Relaxed surfaces of CuTe2 (P-3m1)

Miller indices refer to the conventional cell with roughly a = 3.9 Å, c = 5.3 Å. A slab's termination, or an adsorbate's site, needn't be the most stable one. Unless it was free, the lattice is the bulk crystal's, which may come from another functional.

A (0001) slab (3 Cu and 6 Te atoms), relaxed in r2SCAN+rVV10:
9
Lattice="3.9776 0 0 -1.9888 3.4447 0 0 0 27.2227" pbc="T T F"
Te 2.024 1.245 7.199
Cu 3.918 0.093 8.462
Te -0.364 2.29 9.946
Te 2.113 1.091 12.186
Cu 1.902 3.399 13.632
Te -0.203 2.428 15.077
Te 2.074 0.883 17.318
Cu 0.02 0.047 18.801
Te -0.024 2.428 20.065

A (01-11) slab (6 Cu and 12 Te atoms), relaxed in r2SCAN+rVV10:
18
Lattice="3.9776 0 0 -1.9888 6.146 0 0 0 28.8661" pbc="T T F"
Te 2.199 1.345 7.193
Te 0 4.173 7.182
Cu -1.877 5.841 7.394
Cu 2.043 1.75 9.978
Te 3.919 0.03 10.122
Te 0.176 3.496 10.056
Te 1.862 2.143 12.828
Cu 0.008 3.831 12.945
Te 2.16 5.577 13.036
Te -0.171 4.076 15.83
Cu 1.981 5.823 15.921
Te 2.115 1.364 16.039
Te 0.059 3.477 18.744
Te 3.801 0.011 18.811
Cu 1.935 1.757 18.888
Cu -0.112 3.812 21.472
Te 1.779 2.162 21.674
Te 1.989 5.48 21.684
